Relaxed structures: Fm-3m PbS(100) on R-3m LaCuO2(01-12)

4 cells of PbS(100) on 3 of LaCuO2(01-12), with [001] along [01-1-1]; the film is strained by +1.8% and −3.3% in the plane and +0.4% along its normal. The learned potential PET-MAD placed the film on the substrate, for up to three pairs of terminations. DFT then relaxed up to 6 Å on each side of the interface, with the rest of the substrate held and the rest of the film rigid, and the same atoms of each slab alone.

The interface (18 Cu, 18 La, 36 O, 32 Pb and 32 S atoms), relaxed in r2SCAN+rVV10:
136
Lattice="0 6.0539 0 -11.4957 0 0 0 0 53.76" pbc="T T F"
O -11.492 4.649 7.031
O -7.66 4.649 7.031
O -3.828 4.649 7.031
La -9.576 5.849 7.515
La -5.744 5.849 7.515
La -1.912 5.849 7.515
Cu -11.489 2.964 7.606
Cu -7.657 2.964 7.606
Cu -3.825 2.964 7.606
O -11.491 1.242 8.11
O -7.659 1.242 8.11
O -3.827 1.242 8.11
O -9.575 5.856 9.865
O -5.743 5.856 9.865
O -1.911 5.856 9.865
La -7.663 1.182 10.508
La -3.832 1.182 10.508
La 0 1.182 10.508
Cu -9.576 4.185 10.534
Cu -5.744 4.185 10.534
Cu -1.912 4.185 10.534
O -9.579 2.508 11.179
O -5.747 2.508 11.179
O -1.915 2.508 11.179
O -7.664 1.064 12.943
O -3.832 1.064 12.943
O 0 1.064 12.943
La -9.58 2.416 13.6
La -5.748 2.416 13.6
La -1.916 2.416 13.6
Cu -7.664 5.443 13.6
Cu -3.832 5.443 13.6
Cu 0 5.443 13.6
O -7.664 3.768 14.258
O -3.832 3.768 14.258
O 0 3.768 14.258
O -9.58 2.276 16.032
O -5.748 2.276 16.032
O -1.916 2.276 16.032
Cu -9.58 0.602 16.689
Cu -5.748 0.602 16.689
Cu -1.916 0.602 16.689
La -7.664 3.629 16.689
La -3.832 3.629 16.689
La 0 3.629 16.689
O -9.58 4.981 17.347
O -5.748 4.981 17.347
O -1.916 4.981 17.347
O -7.665 3.471 19.14
O -3.811 3.542 19.121
O -0.022 3.543 19.121
Cu -7.665 1.803 19.817
Cu -3.833 1.889 19.802
Cu -0.001 1.89 19.801
La -9.587 4.859 19.782
La -5.742 4.858 19.781
La -1.917 4.917 19.784
O -7.665 0.108 20.45
O -11.48 0.226 20.46
O -3.849 0.224 20.461
O -9.726 4.674 22.2
O -5.606 4.67 22.2
O -1.914 4.869 22.173
Cu -9.578 2.962 22.674
Cu -5.752 2.957 22.67
La -11.474 0.197 22.82
La -3.856 0.189 22.822
Cu -1.917 3.179 22.762
La -7.665 5.871 22.853
O -5.908 1.257 23.146
O -9.419 1.262 23.154
O -1.92 1.51 23.422
Pb -7.684 1.904 25.768
Pb -1.932 1.88 25.819
S -7.683 4.795 25.831
S -1.935 5.041 25.784
Pb -10.549 4.611 25.946
Pb -4.814 4.613 25.946
S -10.573 1.878 26.019
S -4.787 1.881 26.019
S -7.684 1.848 28.655
S -10.551 4.823 28.687
S -4.814 4.826 28.689
Pb -10.576 1.787 28.802
Pb -4.79 1.789 28.799
Pb -7.682 4.875 28.788
Pb -1.935 4.925 28.752
S -1.935 1.781 28.919
S -10.556 1.838 31.828
Pb -7.682 1.838 31.828
S -4.808 1.838 31.828
Pb -1.934 1.838 31.828
Pb -10.556 4.865 31.828
S -7.682 4.865 31.828
Pb -4.808 4.865 31.828
S -1.934 4.865 31.828
Pb -10.556 1.838 34.814
S -7.682 1.838 34.814
Pb -4.808 1.838 34.814
S -1.934 1.838 34.814
S -10.556 4.865 34.814
Pb -7.682 4.865 34.814
S -4.808 4.865 34.814
Pb -1.934 4.865 34.814
S -10.556 1.838 37.799
Pb -7.682 1.838 37.799
S -4.808 1.838 37.799
Pb -1.934 1.838 37.799
Pb -10.556 4.865 37.799
S -7.682 4.865 37.799
Pb -4.808 4.865 37.799
S -1.934 4.865 37.799
Pb -10.556 1.838 40.785
S -7.682 1.838 40.785
Pb -4.808 1.838 40.785
S -1.934 1.838 40.785
S -10.556 4.865 40.785
Pb -7.682 4.865 40.785
S -4.808 4.865 40.785
Pb -1.934 4.865 40.785
S -10.551 1.824 43.943
Pb -7.679 1.836 43.889
S -4.803 1.824 43.943
Pb -1.931 1.836 43.889
Pb -10.553 4.863 43.889
S -7.677 4.851 43.943
Pb -4.805 4.863 43.889
S -1.929 4.851 43.943
Pb -10.555 1.839 46.732
S -7.677 1.811 46.667
Pb -4.807 1.839 46.732
S -1.929 1.811 46.667
S -10.551 4.838 46.667
S -4.803 4.838 46.667
Pb -7.681 4.866 46.732
Pb -1.933 4.866 46.732

The strained slab of Fm-3m PbS(100) alone (32 Pb and 32 S atoms), relaxed in r2SCAN+rVV10:
64
Lattice="0 6.0539 0 -11.4957 0 0 0 0 34.56" pbc="T T F"
S -10.557 1.922 6.921
Pb -7.688 1.902 6.885
S -4.809 1.923 6.924
Pb -1.941 1.897 6.884
S -7.687 4.749 6.926
S -1.941 4.744 6.928
Pb -10.558 4.781 6.882
Pb -4.809 4.78 6.881
Pb -10.557 1.839 9.72
S -7.682 1.836 9.684
Pb -4.808 1.84 9.722
S -1.935 1.837 9.683
S -10.554 4.836 9.683
Pb -7.681 4.84 9.723
S -4.807 4.837 9.682
Pb -1.933 4.842 9.723
S -10.562 1.83 12.802
Pb -7.688 1.83 12.802
S -4.814 1.83 12.802
Pb -1.94 1.83 12.802
Pb -10.562 4.857 12.802
S -7.688 4.857 12.802
Pb -4.814 4.857 12.802
S -1.94 4.857 12.802
Pb -10.562 1.83 15.787
S -7.688 1.83 15.787
Pb -4.814 1.83 15.787
S -1.94 1.83 15.787
S -10.562 4.857 15.787
Pb -7.688 4.857 15.787
S -4.814 4.857 15.787
Pb -1.94 4.857 15.787
S -10.562 1.83 18.773
Pb -7.688 1.83 18.773
S -4.814 1.83 18.773
Pb -1.94 1.83 18.773
Pb -10.562 4.857 18.773
S -7.688 4.857 18.773
Pb -4.814 4.857 18.773
S -1.94 4.857 18.773
Pb -10.562 1.83 21.759
S -7.688 1.83 21.759
Pb -4.814 1.83 21.759
S -1.94 1.83 21.759
S -10.562 4.857 21.759
Pb -7.688 4.857 21.759
S -4.814 4.857 21.759
Pb -1.94 4.857 21.759
S -10.556 1.816 24.917
Pb -7.685 1.828 24.863
S -4.809 1.816 24.917
Pb -1.937 1.828 24.863
S -7.683 4.843 24.917
S -1.935 4.843 24.917
Pb -10.559 4.855 24.863
Pb -4.811 4.855 24.863
S -7.683 1.802 27.641
S -1.935 1.802 27.641
S -10.557 4.829 27.641
S -4.809 4.829 27.641
Pb -10.561 1.831 27.705
Pb -4.813 1.831 27.705
Pb -7.687 4.858 27.705
Pb -1.939 4.858 27.705
